Relaxed structures from a DFT study of HN(CH3)2 adsorbed on Si-terminated MnP-type RhSi(011) (axes b < a < c)

They can include metastable forms and reference structures, such as a clean host or a free molecule. Learned potentials proposed many of the starting structures, and made any amorphous part.

A slab (C2H7NRh48Si48), relaxed in rev-vdW-DF2 with the first 48 atoms held:
106
Lattice="13.2151 0 0 -5.5688 11.9845 0 0 0 25" pbc="T T F"
Si 12.645 1.027 6
Si 5.431 1.414 6
Si 7.949 4.023 6
Si 0.735 4.41 6
Si 3.253 7.019 6
Si 9.255 7.406 6
Si -1.443 10.016 6
Si 4.559 10.403 6
Rh 10.353 0.718 6.726
Rh 1.421 2.201 6.726
Rh 5.657 3.714 6.726
Rh 9.94 5.197 6.726
Rh 0.961 6.71 6.726
Rh 5.244 8.194 6.726
Rh -3.735 9.707 6.726
Rh 0.548 11.19 6.726
Rh 3.475 0.243 6.992
Rh 7.711 1.756 6.992
Rh -1.221 3.239 6.992
Rh 3.015 4.752 6.992
Rh 7.298 6.235 6.992
Rh -1.681 7.748 6.992
Rh 2.602 9.231 6.992
Rh 6.838 10.744 6.992
Si 3.701 2.543 7.718
Si 9.702 2.93 7.718
Si -0.995 5.539 7.718
Si 5.006 5.926 7.718
Si 7.524 8.535 7.718
Si 0.31 8.922 7.718
Si 2.828 11.531 7.718
Si -4.386 11.918 7.718
Si 0.161 2.173 8.795
Si 6.162 2.559 8.795
Si 8.68 5.169 8.795
Si 1.466 5.556 8.795
Si 3.984 8.165 8.795
Si -3.23 8.552 8.795
Si -0.712 11.161 8.795
Si 5.289 11.548 8.795
Rh 6.848 0.35 9.521
Rh 11.084 1.863 9.521
Rh 2.152 3.346 9.521
Rh 6.388 4.859 9.521
Rh -2.544 6.343 9.521
Rh 1.692 7.856 9.521
Rh 5.975 9.339 9.521
Rh -3.004 10.852 9.521
Rh 4.223 1.396 9.732
Rh 8.44 2.923 9.729
Rh -0.47 4.393 9.719
Rh 3.746 5.916 9.732
Rh 8.047 7.388 9.732
Rh -0.951 8.911 9.733
Rh 3.351 10.384 9.73
Rh 7.569 11.912 9.733
Si 9.123 0.718 10.471
Si 1.928 1.084 10.482
Si 4.427 3.705 10.484
Si 10.456 4.079 10.466
Si -0.268 6.699 10.485
Si 5.754 7.074 10.482
Si 8.25 9.7 10.482
Si 1.057 10.072 10.486
Si 5.62 0.467 11.667
Si 11.685 0.814 11.691
Si 0.925 3.468 11.659
Si 7.006 3.784 11.667
Si 9.446 6.457 11.671
Si 2.315 6.791 11.667
Si 4.744 9.446 11.659
Si -2.378 9.784 11.665
Rh -1.369 3.179 12.23
Rh 3.315 0.173 12.262
Rh 7.716 1.573 12.26
Rh 3.017 4.581 12.27
Rh 7.144 6.159 12.263
Rh -1.684 7.57 12.269
Rh 2.442 9.16 12.267
Rh 6.834 10.575 12.267
Rh 0.713 1.172 12.509
Rh 5.015 2.642 12.505
Rh 9.228 4.148 12.467
Rh 0.322 5.641 12.504
Rh 4.544 7.161 12.505
Rh 8.839 8.637 12.501
Rh -0.156 10.161 12.504
Rh 4.135 11.617 12.458
Si 2.709 2.348 13.044
Si 5.245 4.949 13.044
Si 0.545 7.945 13.044
Si 6.54 8.34 13.039
Si -4.151 10.945 13.035
Si 9.941 1.948 13.137
Si -1.988 5.321 13.05
Si 1.842 11.341 13.057
H 11.703 0.381 15.072
N 10.287 1.952 15.091
H 11.04 2.656 15.145
H 8.819 3.437 15.44
H 4.466 11.877 15.473
C 10.8 0.666 15.627
H 8.268 1.756 15.675
C 9.102 2.452 15.838
H 11.024 0.768 16.7
H 9.336 2.525 16.91

A slab (C2H7NRh48Si48), relaxed in rev-vdW-DF2 with the first 48 atoms held:
106
Lattice="13.2151 0 0 -5.5688 11.9845 0 0 0 25" pbc="T T F"
Si 12.645 1.027 6
Si 5.431 1.414 6
Si 7.949 4.023 6
Si 0.735 4.41 6
Si 3.253 7.019 6
Si 9.255 7.406 6
Si -1.443 10.016 6
Si 4.559 10.403 6
Rh 10.353 0.718 6.726
Rh 1.421 2.201 6.726
Rh 5.657 3.714 6.726
Rh 9.94 5.197 6.726
Rh 0.961 6.71 6.726
Rh 5.244 8.194 6.726
Rh -3.735 9.707 6.726
Rh 0.548 11.19 6.726
Rh 3.475 0.243 6.992
Rh 7.711 1.756 6.992
Rh -1.221 3.239 6.992
Rh 3.015 4.752 6.992
Rh 7.298 6.235 6.992
Rh -1.681 7.748 6.992
Rh 2.602 9.231 6.992
Rh 6.838 10.744 6.992
Si 3.701 2.543 7.718
Si 9.702 2.93 7.718
Si -0.995 5.539 7.718
Si 5.006 5.926 7.718
Si 7.524 8.535 7.718
Si 0.31 8.922 7.718
Si 2.828 11.531 7.718
Si -4.386 11.918 7.718
Si 0.161 2.173 8.795
Si 6.162 2.559 8.795
Si 8.68 5.169 8.795
Si 1.466 5.556 8.795
Si 3.984 8.165 8.795
Si -3.23 8.552 8.795
Si -0.712 11.161 8.795
Si 5.289 11.548 8.795
Rh 6.848 0.35 9.521
Rh 11.084 1.863 9.521
Rh 2.152 3.346 9.521
Rh 6.388 4.859 9.521
Rh -2.544 6.343 9.521
Rh 1.692 7.856 9.521
Rh 5.975 9.339 9.521
Rh -3.004 10.852 9.521
Rh 4.224 1.396 9.732
Rh 8.441 2.919 9.733
Rh -0.472 4.392 9.73
Rh 3.745 5.919 9.733
Rh 8.046 7.388 9.732
Rh -0.952 8.916 9.729
Rh 3.353 10.385 9.719
Rh 7.569 11.908 9.732
Si 9.124 0.707 10.485
Si 1.931 1.081 10.482
Si 4.427 3.708 10.482
Si 10.448 4.08 10.485
Si -0.269 6.71 10.47
Si 5.751 7.077 10.482
Si 8.25 9.697 10.483
Si 1.064 10.071 10.466
Si 5.622 0.465 11.671
Si 11.706 0.799 11.667
Si 0.921 3.453 11.659
Si 7.013 3.791 11.665
Si 9.442 6.459 11.667
Si 2.293 6.806 11.691
Si 4.747 9.46 11.659
Si -2.386 9.777 11.666
Rh 2.453 9.171 12.231
Rh 3.32 0.167 12.263
Rh 7.708 1.577 12.269
Rh -1.381 3.167 12.267
Rh 3.01 4.583 12.267
Rh 7.138 6.165 12.262
Rh -1.677 7.564 12.258
Rh 6.84 10.573 12.27
Rh 0.721 1.169 12.504
Rh 5.016 2.645 12.501
Rh 9.236 4.169 12.504
Rh 0.311 5.625 12.459
Rh 4.536 7.165 12.508
Rh 8.838 8.634 12.505
Rh -0.164 10.14 12.466
Rh 4.145 11.633 12.504
Si 9.936 1.952 13.044
Si 2.716 2.347 13.039
Si 5.241 4.953 13.035
Si 6.532 8.34 13.043
Si -4.147 10.941 13.044
Si -1.981 5.349 13.056
Si 0.547 7.941 13.137
Si 1.834 11.313 13.05
H 2.355 6.428 15.072
N 0.883 7.948 15.091
H 1.612 8.676 15.153
H -0.638 9.377 15.442
H 0.702 5.877 15.456
C 1.438 6.676 15.622
H -1.128 7.677 15.669
C -0.32 8.402 15.837
H 1.649 6.778 16.697
H -0.092 8.479 16.91

A slab (C2H7NRh48Si48), relaxed in rev-vdW-DF2 with the first 48 atoms held:
106
Lattice="13.2151 0 0 -5.5688 11.9845 0 0 0 25" pbc="T T F"
Si 12.645 1.027 6
Si 5.431 1.414 6
Si 7.949 4.023 6
Si 0.735 4.41 6
Si 3.253 7.019 6
Si 9.255 7.406 6
Si -1.443 10.016 6
Si 4.559 10.403 6
Rh 10.353 0.718 6.726
Rh 1.421 2.201 6.726
Rh 5.657 3.714 6.726
Rh 9.94 5.197 6.726
Rh 0.961 6.71 6.726
Rh 5.244 8.194 6.726
Rh -3.735 9.707 6.726
Rh 0.548 11.19 6.726
Rh 3.475 0.243 6.992
Rh 7.711 1.756 6.992
Rh -1.221 3.239 6.992
Rh 3.015 4.752 6.992
Rh 7.298 6.235 6.992
Rh -1.681 7.748 6.992
Rh 2.602 9.231 6.992
Rh 6.838 10.744 6.992
Si 3.701 2.543 7.718
Si 9.702 2.93 7.718
Si -0.995 5.539 7.718
Si 5.006 5.926 7.718
Si 7.524 8.535 7.718
Si 0.31 8.922 7.718
Si 2.828 11.531 7.718
Si -4.386 11.918 7.718
Si 0.161 2.173 8.795
Si 6.162 2.559 8.795
Si 8.68 5.169 8.795
Si 1.466 5.556 8.795
Si 3.984 8.165 8.795
Si -3.23 8.552 8.795
Si -0.712 11.161 8.795
Si 5.289 11.548 8.795
Rh 6.848 0.35 9.521
Rh 11.084 1.863 9.521
Rh 2.152 3.346 9.521
Rh 6.388 4.859 9.521
Rh -2.544 6.343 9.521
Rh 1.692 7.856 9.521
Rh 5.975 9.339 9.521
Rh -3.004 10.852 9.521
Rh 4.225 1.396 9.724
Rh 8.442 2.92 9.731
Rh -0.472 4.392 9.733
Rh 3.746 5.916 9.733
Rh 8.047 7.388 9.729
Rh -0.951 8.914 9.733
Rh 3.351 10.384 9.733
Rh 7.567 11.912 9.727
Si 9.123 0.71 10.482
Si 1.937 1.081 10.472
Si 4.429 3.704 10.483
Si 10.45 4.077 10.482
Si -0.27 6.704 10.483
Si 5.754 7.077 10.487
Si 8.251 9.708 10.468
Si 1.056 10.073 10.48
Si 5.615 0.47 11.661
Si 11.705 0.791 11.666
Si 0.926 3.462 11.67
Si 7.012 3.795 11.666
Si 9.442 6.446 11.659
Si 2.319 6.789 11.665
Si 4.748 9.453 11.668
Si -2.406 9.802 11.69
Rh 3.32 0.18 12.245
Rh 7.713 1.584 12.268
Rh -1.375 3.163 12.264
Rh 3.014 4.576 12.268
Rh 7.139 6.163 12.268
Rh -1.685 7.58 12.271
Rh 2.444 9.161 12.262
Rh 6.844 10.563 12.252
Rh 0.711 1.155 12.473
Rh 5.019 2.646 12.503
Rh 9.241 4.164 12.505
Rh 0.321 5.641 12.501
Rh 4.543 7.167 12.506
Rh 8.833 8.614 12.451
Rh -0.159 10.16 12.501
Rh 4.145 11.63 12.502
Si 9.941 1.951 13.043
Si 2.71 2.33 13.046
Si 5.243 4.949 13.043
Si -1.979 5.343 13.041
Si 0.546 7.948 13.034
Si 1.838 11.336 13.039
Si 6.544 8.348 13.063
Si -4.152 10.936 13.142
H -2.154 9.71 15.074
N -4.026 10.692 15.107
H -4.513 9.791 15.226
H -2.083 11.469 15.37
H 7.401 11.765 15.463
H 1.258 0.729 15.638
C -2.632 10.546 15.602
C -4.783 11.742 15.838
H -2.637 10.363 16.686
H -4.77 11.532 16.917

A slab (C2H7NRh48Si48), relaxed in rev-vdW-DF2 with the first 48 atoms held:
106
Lattice="13.2151 0 0 -5.5688 11.9845 0 0 0 25" pbc="T T F"
Si 12.645 1.027 6
Si 5.431 1.414 6
Si 7.949 4.023 6
Si 0.735 4.41 6
Si 3.253 7.019 6
Si 9.255 7.406 6
Si -1.443 10.016 6
Si 4.559 10.403 6
Rh 10.353 0.718 6.726
Rh 1.421 2.201 6.726
Rh 5.657 3.714 6.726
Rh 9.94 5.197 6.726
Rh 0.961 6.71 6.726
Rh 5.244 8.194 6.726
Rh -3.735 9.707 6.726
Rh 0.548 11.19 6.726
Rh 3.475 0.243 6.992
Rh 7.711 1.756 6.992
Rh -1.221 3.239 6.992
Rh 3.015 4.752 6.992
Rh 7.298 6.235 6.992
Rh -1.681 7.748 6.992
Rh 2.602 9.231 6.992
Rh 6.838 10.744 6.992
Si 3.701 2.543 7.718
Si 9.702 2.93 7.718
Si -0.995 5.539 7.718
Si 5.006 5.926 7.718
Si 7.524 8.535 7.718
Si 0.31 8.922 7.718
Si 2.828 11.531 7.718
Si -4.386 11.918 7.718
Si 0.161 2.173 8.795
Si 6.162 2.559 8.795
Si 8.68 5.169 8.795
Si 1.466 5.556 8.795
Si 3.984 8.165 8.795
Si -3.23 8.552 8.795
Si -0.712 11.161 8.795
Si 5.289 11.548 8.795
Rh 6.848 0.35 9.521
Rh 11.084 1.863 9.521
Rh 2.152 3.346 9.521
Rh 6.388 4.859 9.521
Rh -2.544 6.343 9.521
Rh 1.692 7.856 9.521
Rh 5.975 9.339 9.521
Rh -3.004 10.852 9.521
Rh 4.226 1.396 9.719
Rh 8.442 2.92 9.732
Rh -0.472 4.392 9.732
Rh 3.745 5.915 9.733
Rh 8.047 7.388 9.73
Rh -0.951 8.915 9.733
Rh 3.35 10.384 9.732
Rh 7.567 11.912 9.729
Si 9.123 0.709 10.484
Si 1.937 1.083 10.466
Si 4.428 3.703 10.485
Si 10.45 4.078 10.482
Si -0.269 6.704 10.482
Si 5.753 7.076 10.485
Si 8.25 9.707 10.471
Si 1.055 10.073 10.482
Si 5.621 0.471 11.659
Si 11.702 0.788 11.667
Si 0.927 3.461 11.671
Si 7.011 3.795 11.667
Si 9.44 6.449 11.659
Si 2.318 6.788 11.665
Si 4.747 9.456 11.667
Si -2.402 9.803 11.691
Rh 3.326 0.183 12.23
Rh 7.713 1.585 12.27
Rh -1.375 3.163 12.263
Rh 3.012 4.574 12.269
Rh 7.138 6.163 12.267
Rh -1.686 7.58 12.268
Rh 2.443 9.161 12.262
Rh 6.843 10.561 12.26
Rh 0.709 1.152 12.467
Rh 5.018 2.645 12.504
Rh 9.241 4.165 12.504
Rh 0.32 5.641 12.501
Rh 4.54 7.165 12.504
Rh 8.831 8.621 12.458
Rh -0.16 10.161 12.509
Rh 4.143 11.63 12.505
Si 9.941 1.952 13.044
Si 2.708 2.325 13.05
Si 5.241 4.949 13.044
Si -1.98 5.344 13.039
Si 0.545 7.949 13.035
Si 1.836 11.336 13.044
Si 6.538 8.345 13.057
Si -4.147 10.937 13.137
H -2.399 9.357 15.08
N -3.799 10.944 15.089
H -3.037 11.639 15.139
H 0.321 0.463 15.432
H -4.074 8.889 15.479
C -3.301 9.654 15.632
H 7.397 10.774 15.678
C -4.976 11.462 15.835
H -3.079 9.758 16.704
H -4.74 11.539 16.906
